Relaxed structures from a DFT study of Cu on Zn's site next to interstitial Li in ZnO (P63mc)

They can include metastable forms and reference structures, such as a clean host or a free molecule. Learned potentials proposed many of the starting structures, and made any amorphous part.

A periodic cell (CuLiO150Zn149), relaxed in DD-r2SCAN (23.1% exact exchange):
301
Lattice="16.1289 0 0 -8.0644 13.968 0 0 0 15.5288" pbc="T T T"
Zn -0.001 1.837 0.019
Zn 4.848 4.659 0.003
Zn 11.28 4.659 0.003
Zn -3.23 7.448 0.003
Zn 3.229 7.448 0.003
Zn -0.001 7.455 0.009
O 3.277 1.879 1.916
O 12.851 1.879 1.916
O -6.441 12.974 1.912
O 6.44 12.974 1.912
O -0.001 1.805 2.025
O 6.461 1.864 1.963
O 9.667 1.864 1.963
O -1.625 4.656 1.951
O 1.624 4.656 1.951
O 4.844 4.658 1.97
O 8.064 4.655 1.964
O 11.284 4.658 1.97
O -3.226 7.443 1.973
O -0.001 7.446 1.979
O 3.225 7.443 1.973
O 6.451 7.444 1.966
O 9.677 7.444 1.966
O -4.834 10.224 1.963
O -1.612 10.241 1.969
O 1.611 10.241 1.969
O 4.833 10.224 1.963
O 8.064 10.225 1.962
O -3.228 13.035 1.968
O -0.001 13.035 1.966
O 3.226 13.035 1.968
Zn 1.739 0.855 2.471
Zn 14.389 0.855 2.47
Zn -0.001 3.74 2.485
Zn 4.859 0.929 2.591
Zn 8.064 0.928 2.588
Zn 11.268 0.929 2.591
Zn 3.233 3.722 2.583
Zn 6.454 3.724 2.586
Zn 9.674 3.724 2.586
Zn 12.895 3.722 2.583
Zn -1.615 6.515 2.588
Zn 1.614 6.515 2.588
Zn 4.841 6.517 2.59
Zn 8.064 6.516 2.583
Zn 11.287 6.517 2.59
Zn -3.222 9.305 2.588
Zn -0.001 9.312 2.589
Zn 3.22 9.305 2.588
Zn 6.451 9.305 2.585
Zn 9.677 9.305 2.585
Zn -4.83 12.081 2.588
Zn -1.613 12.104 2.585
Zn 1.612 12.104 2.585
Zn 4.828 12.081 2.588
Zn 8.064 12.092 2.573
Li -0.001 1.601 3.975
O 1.647 0.897 4.428
O 14.481 0.897 4.428
O -0.001 3.716 4.466
O 8.064 12.103 4.54
O 4.831 0.941 4.556
O 8.064 0.936 4.557
O 11.296 0.941 4.556
O 3.22 3.726 4.553
O 6.451 3.726 4.556
O 9.677 3.726 4.556
O 12.907 3.726 4.553
O -1.61 6.516 4.561
O 1.609 6.516 4.561
O 4.836 6.514 4.56
O 8.064 6.516 4.554
O 11.291 6.514 4.56
O -3.225 9.311 4.557
O -0.001 9.315 4.56
O 3.224 9.311 4.557
O 6.452 9.307 4.555
O 9.675 9.307 4.555
O -4.843 12.1 4.554
O -1.617 12.111 4.555
O 1.616 12.111 4.555
O 4.842 12.1 4.554
Zn 3.166 1.845 5.151
Zn 12.961 1.845 5.151
Zn 6.444 1.863 5.171
Zn 9.683 1.863 5.171
Zn 4.835 4.648 5.175
Zn 11.293 4.648 5.175
Zn -1.62 4.659 5.177
Zn 1.619 4.659 5.177
Zn 8.064 4.655 5.171
Zn 6.452 7.447 5.171
Zn 9.676 7.447 5.171
Zn -3.228 7.451 5.173
Zn -0.001 7.455 5.18
Zn 3.226 7.451 5.173
Zn -4.843 10.244 5.17
Zn -1.616 10.25 5.171
Zn 1.614 10.25 5.171
Zn 4.842 10.244 5.17
Zn 8.064 10.251 5.167
Zn -3.238 13.045 5.165
Zn -0.001 13.04 5.169
Zn 3.237 13.045 5.165
Zn -6.465 13.076 5.15
Zn 6.463 13.076 5.15
Cu -0.001 2.581 5.913
O 3.218 1.866 7.133
O 6.452 1.867 7.142
O 9.676 1.867 7.142
O 12.909 1.866 7.133
O 4.83 4.655 7.147
O 8.064 4.658 7.142
O 11.297 4.655 7.147
O 6.452 7.448 7.142
O 9.676 7.448 7.142
O -3.233 7.462 7.143
O 3.232 7.462 7.143
O -4.842 10.244 7.14
O 4.841 10.244 7.14
O 8.064 10.249 7.14
O -1.615 10.251 7.142
O 1.614 10.251 7.142
O -6.45 13.042 7.131
O -3.23 13.043 7.14
O -0.001 13.041 7.139
O 3.228 13.043 7.14
O 6.449 13.042 7.131
O -1.611 4.691 7.168
O 1.609 4.691 7.168
O -0.001 7.465 7.152
O -0.001 1.874 7.571
Zn 4.836 0.94 7.749
Zn 11.292 0.94 7.749
Zn -4.842 12.106 7.748
Zn 4.841 12.106 7.748
Zn 1.659 0.9 7.819
Zn 8.064 0.935 7.754
Zn 14.469 0.9 7.819
Zn 3.215 3.723 7.765
Zn 6.449 3.728 7.755
Zn 9.678 3.728 7.755
Zn 12.913 3.723 7.765
Zn 4.838 6.519 7.757
Zn 8.064 6.519 7.758
Zn 11.289 6.519 7.757
Zn -1.623 6.554 7.774
Zn 1.622 6.554 7.774
Zn -3.229 9.324 7.758
Zn -0.001 9.33 7.763
Zn 3.227 9.324 7.758
Zn 6.453 9.313 7.752
Zn 9.674 9.313 7.752
Zn -1.616 12.115 7.754
Zn 1.615 12.115 7.754
Zn 8.064 12.116 7.75
Zn -0.001 3.873 7.96
O 4.84 0.937 9.724
O 8.064 0.931 9.725
O 11.288 0.937 9.724
O 3.222 3.729 9.742
O 6.452 3.727 9.727
O 9.675 3.727 9.727
O 12.906 3.729 9.742
O -1.616 6.53 9.746
O 1.615 6.53 9.746
O 4.837 6.522 9.729
O 8.064 6.519 9.729
O 11.291 6.522 9.729
O -3.224 9.316 9.729
O -0.001 9.318 9.733
O 3.222 9.316 9.729
O 6.45 9.309 9.724
O 9.678 9.309 9.724
O -4.838 12.102 9.723
O -1.613 12.108 9.725
O 1.611 12.108 9.725
O 4.837 12.102 9.723
O 8.064 12.105 9.728
O 1.64 0.916 9.796
O 14.487 0.916 9.796
O -0.001 3.774 9.879
Zn -0.001 1.853 10.329
Zn 6.454 1.864 10.339
Zn 9.673 1.864 10.339
Zn 4.844 4.66 10.342
Zn 8.064 4.657 10.346
Zn 11.284 4.66 10.342
Zn 6.452 7.45 10.345
Zn 9.676 7.45 10.345
Zn -4.84 10.242 10.34
Zn -1.614 10.25 10.348
Zn 1.613 10.25 10.348
Zn 4.839 10.242 10.34
Zn 8.064 10.238 10.334
Zn -3.227 13.04 10.333
Zn -0.001 13.039 10.343
Zn 3.226 13.04 10.333
Zn 3.24 1.869 10.373
Zn 12.887 1.869 10.373
Zn -1.648 4.685 10.411
Zn 1.647 4.685 10.411
Zn -3.234 7.46 10.353
Zn -0.001 7.46 10.358
Zn 3.233 7.46 10.353
Zn -6.449 13.019 10.366
Zn 6.448 13.019 10.366
O -0.001 1.858 12.327
O 3.233 1.864 12.344
O 6.455 1.864 12.31
O 9.673 1.864 12.31
O 12.894 1.864 12.344
O 4.845 4.66 12.313
O 8.064 4.656 12.316
O 11.282 4.659 12.313
O 6.451 7.447 12.316
O 9.676 7.447 12.316
O -3.228 7.451 12.323
O -0.001 7.455 12.328
O 3.227 7.451 12.323
O -4.838 10.236 12.311
O -1.614 10.243 12.319
O 1.612 10.243 12.319
O 4.837 10.236 12.311
O 8.064 10.23 12.305
O -6.448 13.027 12.336
O -3.221 13.033 12.304
O -0.001 13.037 12.315
O 3.219 13.033 12.304
O 6.446 13.027 12.336
O -1.621 4.664 12.372
O 1.619 4.664 12.372
Zn 1.61 0.929 12.933
Zn 4.852 0.922 12.927
Zn 8.064 0.931 12.931
Zn 11.276 0.922 12.927
Zn 14.518 0.929 12.933
Zn -0.001 3.713 12.947
Zn 3.242 3.729 12.942
Zn 6.454 3.724 12.933
Zn 9.674 3.724 12.933
Zn 12.886 3.729 12.942
Zn 4.84 6.519 12.937
Zn 8.064 6.518 12.934
Zn 11.287 6.519 12.937
Zn -3.226 9.313 12.937
Zn -0.001 9.319 12.941
Zn 3.225 9.313 12.937
Zn 6.45 9.308 12.931
Zn 9.677 9.308 12.931
Zn -4.825 12.097 12.925
Zn -1.611 12.106 12.934
Zn 1.61 12.106 12.934
Zn 4.824 12.097 12.925
Zn 8.064 12.088 12.92
Zn -1.614 6.535 12.953
Zn 1.613 6.535 12.953
O 1.615 0.923 14.918
O 4.855 0.919 14.894
O 8.064 0.927 14.901
O 11.272 0.919 14.894
O 14.513 0.923 14.918
O -0.001 3.703 14.937
O 3.238 3.732 14.907
O 6.453 3.722 14.904
O 9.675 3.722 14.904
O 12.89 3.732 14.907
O -1.612 6.525 14.921
O 1.61 6.525 14.921
O 4.838 6.518 14.908
O 8.064 6.516 14.905
O 11.289 6.518 14.908
O -3.222 9.307 14.907
O -0.001 9.312 14.911
O 3.221 9.307 14.907
O 6.448 9.306 14.901
O 9.679 9.306 14.901
O -4.82 12.09 14.892
O -1.61 12.101 14.905
O 1.609 12.101 14.905
O 4.819 12.09 14.892
O 8.064 12.082 14.885
Zn 3.248 1.863 15.479
Zn 6.456 1.861 15.523
Zn 9.672 1.861 15.523
Zn 12.88 1.863 15.479
Zn -1.623 4.657 15.504
Zn 1.621 4.657 15.504
Zn 8.064 4.654 15.523
Zn 6.452 7.447 15.524
Zn 9.676 7.447 15.524
Zn -4.837 10.234 15.523
Zn -1.614 10.242 15.526
Zn 1.613 10.242 15.526
Zn 4.836 10.234 15.523
Zn 8.064 10.228 15.523
Zn -6.447 13.005 15.476
Zn -3.222 13.031 15.526
Zn -0.001 13.036 15.523
Zn 3.22 13.031 15.526
Zn 6.445 13.005 15.476

A periodic cell (CuLiO150Zn149, charge +1, net moment 1 μB), relaxed in r2SCAN:
301
Lattice="16.1778 0 0 -8.0889 14.0103 0 0 0 15.6339" pbc="T T T"
Zn 6.469 1.854 0.006
Zn 4.851 4.668 0.022
Zn 8.092 4.661 0.015
Zn -3.231 7.472 0.003
Zn -0.001 7.473 0.003
Zn 3.234 7.475 0.013
Zn 6.475 7.478 0.013
Zn 9.711 7.471 0.015
Zn -4.854 10.273 0.003
Zn 1.611 10.275 -0.001
O 9.706 1.845 1.969
O 0 1.87 1.97
O 3.233 1.853 1.971
O 6.467 1.857 1.99
O 12.942 1.868 1.97
O 8.096 4.649 2.008
O -1.615 4.673 1.97
O 1.608 4.679 1.974
O 4.852 4.667 2.015
O 11.339 4.672 1.973
O -3.236 7.468 1.984
O 0.007 7.469 1.984
O 3.254 7.469 2
O 6.484 7.487 2.008
O 9.696 7.459 2.005
O -4.864 10.264 1.984
O -1.625 10.267 1.976
O 1.612 10.27 1.979
O 4.827 10.292 1.961
O 8.095 10.285 1.975
O -6.472 13.075 1.971
O -3.242 13.065 1.977
O -0.006 13.067 1.978
O 3.227 13.074 1.967
O 6.467 13.078 1.97
Zn 6.454 9.394 2.545
Zn 1.61 0.928 2.598
Zn 4.846 0.918 2.602
Zn 8.089 0.919 2.603
Zn 11.332 0.926 2.596
Zn 14.56 0.936 2.595
Zn -0.006 3.735 2.598
Zn 3.207 3.718 2.561
Zn 6.47 3.715 2.608
Zn 9.741 3.708 2.562
Zn 12.955 3.732 2.599
Zn -1.614 6.536 2.603
Zn 1.623 6.542 2.609
Zn 4.865 6.54 2.613
Zn 8.091 6.514 2.603
Zn 11.331 6.534 2.607
Zn -3.24 9.337 2.604
Zn -0.007 9.339 2.602
Zn 3.227 9.346 2.605
Zn 9.699 9.337 2.608
Zn -4.861 12.136 2.602
Zn -1.623 12.134 2.602
Zn 1.615 12.139 2.601
Zn 4.846 12.157 2.6
Zn 8.087 12.155 2.599
O 6.416 9.47 4.548
O 1.608 0.927 4.577
O 4.845 0.926 4.584
O 8.085 0.93 4.585
O 11.338 0.926 4.575
O 14.563 0.939 4.574
O -0.003 3.739 4.578
O 3.179 3.706 4.552
O 6.467 3.739 4.611
O 9.788 3.679 4.55
O 12.961 3.735 4.578
O 8.034 6.444 4.64
O -1.609 6.541 4.585
O 1.667 6.547 4.593
O 4.977 6.536 4.629
O 11.302 6.533 4.591
O -3.252 9.333 4.583
O -0.007 9.335 4.581
O 3.237 9.331 4.587
O 9.665 9.31 4.593
O -4.868 12.126 4.582
O -1.627 12.133 4.581
O 1.613 12.136 4.582
O 4.841 12.171 4.578
O 8.084 12.153 4.58
Cu 6.593 7.652 4.89
Zn 8.196 4.525 5.135
Zn 4.76 4.602 5.105
Zn 3.221 1.838 5.211
Zn 6.462 1.843 5.215
Zn 9.722 1.817 5.215
Zn -0.003 1.871 5.207
Zn 12.949 1.867 5.207
Zn -1.612 4.675 5.216
Zn 1.59 4.682 5.214
Zn 11.364 4.667 5.217
Zn 9.687 7.447 5.23
Zn -3.236 7.467 5.206
Zn 0.02 7.47 5.204
Zn 3.299 7.47 5.217
Zn -4.875 10.256 5.205
Zn -1.629 10.264 5.208
Zn 1.607 10.266 5.208
Zn 4.791 10.332 5.239
Zn 8.09 10.31 5.228
Zn -6.474 13.076 5.215
Zn -3.247 13.059 5.206
Zn -0.01 13.062 5.206
Zn 3.221 13.079 5.218
Zn 6.465 13.088 5.208
Li 6.482 5.744 6.344
O 4.939 4.744 7.126
O 8.011 4.726 7.143
O 0.006 1.876 7.184
O 3.252 1.899 7.186
O 6.467 1.852 7.192
O 9.689 1.891 7.189
O 12.937 1.874 7.184
O -1.615 4.669 7.193
O 1.645 4.678 7.188
O 11.303 4.672 7.191
O 6.495 7.402 7.203
O -3.23 7.471 7.183
O 0.003 7.473 7.182
O 3.227 7.49 7.192
O 9.731 7.482 7.199
O -4.859 10.275 7.182
O -1.623 10.272 7.185
O 1.611 10.279 7.185
O 4.855 10.27 7.204
O 8.077 10.267 7.194
O -6.475 13.085 7.192
O -3.242 13.073 7.183
O -0.005 13.074 7.184
O 3.232 13.084 7.194
O 6.469 13.081 7.185
Zn 1.626 0.95 7.813
Zn 4.842 0.918 7.823
Zn 8.093 0.919 7.824
Zn 11.318 0.948 7.816
Zn 14.562 0.942 7.809
Zn 0.015 3.742 7.815
Zn 12.937 3.739 7.817
Zn 3.288 3.775 7.794
Zn 9.665 3.764 7.806
Zn -1.612 6.54 7.816
Zn 1.61 6.546 7.822
Zn 11.349 6.538 7.83
Zn -3.24 9.34 7.816
Zn -0.006 9.341 7.816
Zn 6.466 9.289 7.793
Zn 3.221 9.362 7.832
Zn 9.709 9.358 7.829
Zn -4.86 12.141 7.815
Zn -1.623 12.138 7.815
Zn 1.614 12.145 7.817
Zn 4.854 12.149 7.824
Zn 8.082 12.145 7.82
Zn 6.466 3.666 7.881
Zn 4.799 6.619 7.914
Zn 8.167 6.601 7.93
O 1.625 0.943 9.789
O 4.853 0.937 9.797
O 8.086 0.937 9.798
O 11.319 0.942 9.791
O 14.561 0.94 9.786
O 0.01 3.743 9.791
O 6.47 3.735 9.825
O 9.688 3.748 9.779
O 12.937 3.742 9.792
O 3.259 3.752 9.77
O -1.616 6.541 9.792
O 1.623 6.543 9.797
O 11.325 6.54 9.803
O -3.24 9.34 9.792
O -0.001 9.341 9.792
O 3.234 9.342 9.804
O 6.47 9.329 9.782
O 9.703 9.339 9.802
O -4.856 12.142 9.791
O -1.621 12.143 9.792
O 1.614 12.145 9.793
O 4.852 12.145 9.798
O 8.088 12.142 9.794
O 4.849 6.545 9.853
O 8.102 6.539 9.866
Zn 0.001 1.872 10.415
Zn 3.237 1.883 10.417
Zn 6.469 1.852 10.447
Zn 9.704 1.877 10.42
Zn 12.943 1.871 10.416
Zn -1.615 4.671 10.416
Zn 1.63 4.671 10.418
Zn 11.318 4.668 10.423
Zn -3.229 7.474 10.428
Zn -0.001 7.474 10.425
Zn -4.853 10.278 10.427
Zn -1.621 10.274 10.421
Zn 1.611 10.279 10.426
Zn 4.859 10.275 10.421
Zn 8.08 10.275 10.422
Zn -6.471 13.082 10.416
Zn -3.239 13.074 10.423
Zn -0.004 13.074 10.423
Zn 3.232 13.082 10.417
Zn 6.471 13.083 10.418
Zn 4.854 4.671 10.467
Zn 8.089 4.664 10.471
Zn 3.217 7.486 10.461
Zn 6.475 7.486 10.467
Zn 9.733 7.486 10.467
O 0.001 1.871 12.391
O 3.237 1.877 12.396
O 6.469 1.87 12.417
O 9.703 1.873 12.398
O 12.942 1.87 12.392
O -1.616 4.673 12.393
O 1.626 4.671 12.397
O 4.856 4.671 12.434
O 8.086 4.668 12.438
O 11.319 4.67 12.401
O -3.235 7.471 12.404
O 0.002 7.472 12.402
O 3.237 7.473 12.429
O 6.473 7.473 12.438
O 9.709 7.473 12.434
O -4.856 10.273 12.403
O -1.621 10.273 12.399
O 1.615 10.274 12.402
O 4.854 10.273 12.401
O 8.086 10.273 12.402
O -6.47 13.079 12.394
O -3.238 13.076 12.4
O -0.004 13.076 12.399
O 3.231 13.078 12.394
O 6.471 13.08 12.394
Zn 1.617 0.936 13.017
Zn 4.847 0.93 13.03
Zn 8.091 0.93 13.03
Zn 11.325 0.935 13.017
Zn 14.561 0.938 13.021
Zn 0.001 3.738 13.017
Zn 3.232 3.735 13.046
Zn 9.712 3.732 13.046
Zn 12.945 3.736 13.018
Zn -1.616 6.538 13.028
Zn 1.613 6.537 13.038
Zn 11.332 6.535 13.041
Zn -3.237 9.34 13.031
Zn -0.003 9.34 13.029
Zn 3.233 9.348 13.034
Zn 6.47 9.349 13.044
Zn 9.705 9.348 13.04
Zn -4.856 12.143 13.027
Zn -1.621 12.14 13.027
Zn 1.615 12.144 13.025
Zn 4.852 12.148 13.015
Zn 8.088 12.147 13.019
Zn 6.469 3.73 13.061
Zn 4.852 6.541 13.059
Zn 8.092 6.539 13.059
O 1.616 0.934 14.996
O 4.852 0.928 15.008
O 8.085 0.929 15.008
O 11.327 0.933 14.996
O 14.561 0.936 14.999
O 0.001 3.737 14.996
O 3.237 3.736 15.025
O 6.469 3.732 15.04
O 9.709 3.732 15.024
O 12.946 3.735 14.997
O -1.616 6.539 15.007
O 1.621 6.542 15.016
O 4.857 6.537 15.04
O 8.089 6.532 15.04
O 11.324 6.539 15.019
O -3.24 9.338 15.009
O -0.004 9.338 15.007
O 3.229 9.337 15.012
O 6.468 9.344 15.025
O 9.705 9.335 15.019
O -4.857 12.138 15.005
O -1.621 12.139 15.005
O 1.615 12.14 15.003
O 4.852 12.15 14.993
O 8.087 12.146 14.998
Zn -0.001 1.869 15.623
Zn 3.232 1.858 15.625
Zn 9.708 1.853 15.624
Zn 12.943 1.868 15.623
Zn -1.616 4.67 15.625
Zn 1.609 4.673 15.628
Zn 11.336 4.669 15.627
Zn -1.621 10.272 15.631
Zn 4.84 10.287 15.616
Zn 8.094 10.285 15.626
Zn -6.473 13.078 15.625
Zn -3.239 13.069 15.631
Zn -0.003 13.069 15.632
Zn 3.232 13.077 15.623
Zn 6.469 13.08 15.624

A periodic cell (CuLiO150Zn149), relaxed in r2SCAN:
301
Lattice="16.1778 0 0 -8.0889 14.0103 0 0 0 15.6339" pbc="T T T"
Zn -0.001 1.839 0.027
Zn 4.863 4.672 0.006
Zn 11.314 4.672 0.006
Zn -3.24 7.47 0.006
Zn -0.001 7.477 0.013
Zn 3.239 7.47 0.006
Zn 6.472 7.469 -0.001
Zn 9.705 7.469 -0.001
Zn -1.619 10.273 0.001
Zn 1.617 10.273 0.001
Zn -3.231 13.07 0
Zn 3.23 13.07 0
O 3.29 1.886 1.925
O 12.887 1.886 1.925
O -6.461 13.008 1.921
O 6.459 13.008 1.921
O -0.001 1.804 2.038
O 6.48 1.87 1.973
O 9.696 1.87 1.973
O -1.631 4.669 1.963
O 1.629 4.669 1.963
O 4.858 4.672 1.98
O 8.088 4.669 1.974
O 11.318 4.672 1.98
O -3.235 7.464 1.984
O -0.001 7.467 1.991
O 3.234 7.464 1.984
O 6.47 7.466 1.976
O 9.706 7.466 1.976
O -4.848 10.253 1.973
O -1.617 10.272 1.98
O 1.616 10.272 1.98
O 4.847 10.253 1.973
O 8.088 10.255 1.971
O -3.237 13.074 1.978
O -0.001 13.074 1.976
O 3.236 13.074 1.978
Zn 1.754 0.851 2.488
Zn 14.422 0.851 2.488
Zn -0.001 3.747 2.494
Zn 4.875 0.931 2.613
Zn 8.088 0.93 2.609
Zn 11.301 0.931 2.613
Zn 3.243 3.734 2.606
Zn 6.474 3.735 2.607
Zn 9.703 3.735 2.607
Zn 12.933 3.734 2.606
Zn -1.62 6.533 2.611
Zn 1.618 6.533 2.611
Zn 4.855 6.536 2.611
Zn 8.088 6.535 2.604
Zn 11.321 6.536 2.611
Zn -3.231 9.332 2.609
Zn -0.001 9.339 2.611
Zn 3.229 9.332 2.609
Zn 6.47 9.332 2.606
Zn 9.707 9.332 2.606
Zn -4.842 12.114 2.61
Zn -1.618 12.14 2.606
Zn 1.617 12.14 2.606
Zn 4.841 12.115 2.61
Zn 8.088 12.127 2.595
Li 0 1.605 3.996
O 1.651 0.9 4.455
O 14.525 0.9 4.455
O -0.001 3.722 4.491
O 4.845 0.945 4.585
O 8.088 0.938 4.585
O 11.332 0.945 4.585
O 3.232 3.737 4.581
O 6.47 3.737 4.583
O 9.706 3.737 4.583
O 12.945 3.737 4.581
O -1.614 6.532 4.591
O 1.613 6.532 4.591
O 4.851 6.534 4.588
O 8.088 6.536 4.581
O 11.326 6.534 4.588
O -3.234 9.338 4.585
O -0.001 9.342 4.588
O 3.233 9.338 4.585
O 6.472 9.335 4.582
O 9.705 9.335 4.582
O -4.857 12.135 4.582
O -1.622 12.148 4.583
O 1.621 12.148 4.583
O 4.856 12.135 4.582
O 8.088 12.139 4.568
Zn 3.172 1.851 5.19
Zn 6.464 1.868 5.209
Zn 9.713 1.868 5.209
Zn 13.004 1.851 5.189
Zn -1.627 4.67 5.221
Zn 1.626 4.67 5.221
Zn 4.85 4.662 5.214
Zn 8.088 4.669 5.209
Zn 11.326 4.662 5.214
Zn -3.237 7.472 5.212
Zn -0.001 7.476 5.22
Zn 3.235 7.472 5.212
Zn 6.471 7.469 5.21
Zn 9.705 7.469 5.21
Zn -4.857 10.274 5.207
Zn -1.62 10.28 5.21
Zn 1.619 10.28 5.21
Zn 4.856 10.274 5.207
Zn 8.088 10.281 5.205
Zn -6.484 13.116 5.187
Zn -3.248 13.084 5.203
Zn -0.001 13.08 5.207
Zn 3.247 13.084 5.203
Zn 6.482 13.116 5.187
Cu -0.001 2.609 5.957
O 3.231 1.873 7.178
O 6.472 1.873 7.187
O 9.704 1.873 7.187
O 12.945 1.873 7.178
O -1.622 4.712 7.218
O 1.621 4.712 7.218
O 4.846 4.67 7.193
O 8.088 4.672 7.187
O 11.33 4.67 7.193
O -3.245 7.488 7.189
O -0.001 7.491 7.199
O 3.243 7.488 7.189
O 6.471 7.471 7.187
O 9.705 7.471 7.187
O -4.857 10.275 7.185
O -1.62 10.283 7.187
O 1.619 10.283 7.187
O 4.856 10.275 7.185
O 8.088 10.28 7.185
O -6.469 13.08 7.174
O -3.239 13.083 7.184
O -0.001 13.081 7.185
O 3.238 13.083 7.184
O 6.468 13.08 7.174
O -0.001 1.874 7.604
Zn 4.852 0.943 7.804
Zn 8.088 0.938 7.81
Zn 11.325 0.943 7.804
Zn 3.227 3.736 7.822
Zn 6.47 3.74 7.811
Zn 9.707 3.74 7.811
Zn 12.949 3.736 7.822
Zn 4.853 6.54 7.814
Zn 8.088 6.539 7.814
Zn 11.323 6.54 7.814
Zn -1.629 6.581 7.834
Zn 1.628 6.581 7.834
Zn 6.473 9.341 7.808
Zn 9.703 9.341 7.808
Zn -3.239 9.354 7.815
Zn -0.001 9.361 7.819
Zn 3.237 9.354 7.815
Zn -4.856 12.142 7.803
Zn 4.855 12.142 7.803
Zn -1.621 12.152 7.809
Zn 1.619 12.153 7.809
Zn 8.088 12.152 7.804
Zn 1.669 0.901 7.869
Zn 14.508 0.901 7.869
Zn -0.001 3.894 8.012
O 4.854 0.94 9.787
O 8.088 0.934 9.788
O 11.322 0.94 9.787
O 3.232 3.741 9.806
O 6.472 3.739 9.79
O 9.704 3.739 9.79
O 12.945 3.741 9.806
O 4.852 6.542 9.793
O 8.088 6.539 9.792
O 11.325 6.542 9.793
O -1.621 6.552 9.812
O 1.62 6.552 9.812
O -3.234 9.346 9.792
O -0.001 9.348 9.797
O 3.232 9.346 9.792
O 6.469 9.338 9.787
O 9.707 9.338 9.787
O -4.853 12.14 9.785
O -1.617 12.146 9.788
O 1.616 12.146 9.788
O 4.852 12.14 9.785
O 8.088 12.143 9.789
O 1.643 0.921 9.853
O 14.534 0.921 9.853
O -0.001 3.784 9.937
Zn -0.001 1.86 10.406
Zn 3.249 1.874 10.444
Zn 6.474 1.87 10.412
Zn 9.703 1.87 10.412
Zn 12.927 1.874 10.445
Zn 4.859 4.675 10.416
Zn 8.088 4.672 10.419
Zn 11.317 4.675 10.416
Zn -3.245 7.484 10.428
Zn -0.001 7.484 10.433
Zn 3.243 7.484 10.428
Zn 6.472 7.473 10.418
Zn 9.705 7.473 10.418
Zn -4.855 10.274 10.413
Zn -1.619 10.282 10.422
Zn 1.618 10.282 10.422
Zn 4.854 10.274 10.413
Zn 8.088 10.27 10.406
Zn -6.469 13.06 10.436
Zn -3.237 13.08 10.405
Zn -0.001 13.078 10.417
Zn 3.236 13.08 10.405
Zn 6.468 13.06 10.436
Zn -1.653 4.7 10.483
Zn 1.652 4.7 10.483
O -0.001 1.864 12.407
O 3.242 1.869 12.422
O 6.475 1.87 12.39
O 9.702 1.87 12.39
O 12.934 1.869 12.422
O 4.86 4.674 12.394
O 8.088 4.671 12.397
O 11.317 4.674 12.394
O -3.238 7.473 12.405
O -0.001 7.478 12.41
O 3.237 7.473 12.405
O 6.471 7.469 12.396
O 9.706 7.469 12.396
O -4.853 10.267 12.391
O -1.619 10.275 12.4
O 1.617 10.275 12.4
O 4.852 10.267 12.391
O 8.088 10.262 12.384
O -6.467 13.067 12.414
O -3.23 13.073 12.384
O -0.001 13.076 12.395
O 3.229 13.073 12.384
O 6.466 13.068 12.414
O -1.624 4.678 12.452
O 1.622 4.678 12.452
Zn 1.615 0.932 13.025
Zn 4.866 0.925 13.016
Zn 8.088 0.933 13.022
Zn 11.31 0.925 13.016
Zn 14.562 0.932 13.025
Zn -0.001 3.724 13.042
Zn 3.252 3.74 13.031
Zn 6.473 3.735 13.024
Zn 9.703 3.735 13.024
Zn 12.925 3.74 13.031
Zn 4.855 6.539 13.029
Zn 8.088 6.538 13.025
Zn 11.321 6.539 13.029
Zn -1.619 6.555 13.044
Zn 1.618 6.555 13.044
Zn -3.236 9.342 13.029
Zn -0.001 9.348 13.033
Zn 3.235 9.342 13.029
Zn 6.47 9.337 13.021
Zn 9.707 9.337 13.021
Zn -4.84 12.134 13.015
Zn -1.616 12.143 13.025
Zn 1.615 12.143 13.025
Zn 4.839 12.134 13.015
Zn 8.088 12.125 13.008
O 1.62 0.925 15.016
O 4.87 0.921 14.991
O 8.088 0.93 14.999
O 11.306 0.921 14.991
O 14.557 0.925 15.016
O -0.001 3.712 15.037
O 3.247 3.743 15.004
O 6.472 3.733 15.002
O 9.704 3.733 15.002
O 12.929 3.743 15.004
O -1.616 6.543 15.019
O 1.615 6.543 15.019
O 4.853 6.537 15.006
O 8.088 6.536 15.003
O 11.324 6.537 15.006
O -3.232 9.334 15.006
O -0.001 9.339 15.011
O 3.23 9.334 15.006
O 6.468 9.334 14.999
O 9.709 9.334 14.999
O -4.834 12.126 14.989
O -1.615 12.138 15.003
O 1.614 12.138 15.003
O 4.833 12.126 14.989
O 8.088 12.118 14.981
Zn 3.258 1.869 15.585
Zn 6.475 1.866 15.631
Zn 9.701 1.866 15.631
Zn 12.919 1.869 15.585
Zn -1.628 4.67 15.613
Zn 1.627 4.67 15.613
Zn 8.088 4.668 15.631
Zn -4.852 10.264 15.631
Zn 4.85 10.264 15.631
Zn 8.088 10.259 15.631
Zn -6.466 13.043 15.582
Zn 6.465 13.043 15.582
Zn -0.001 13.075 15.632
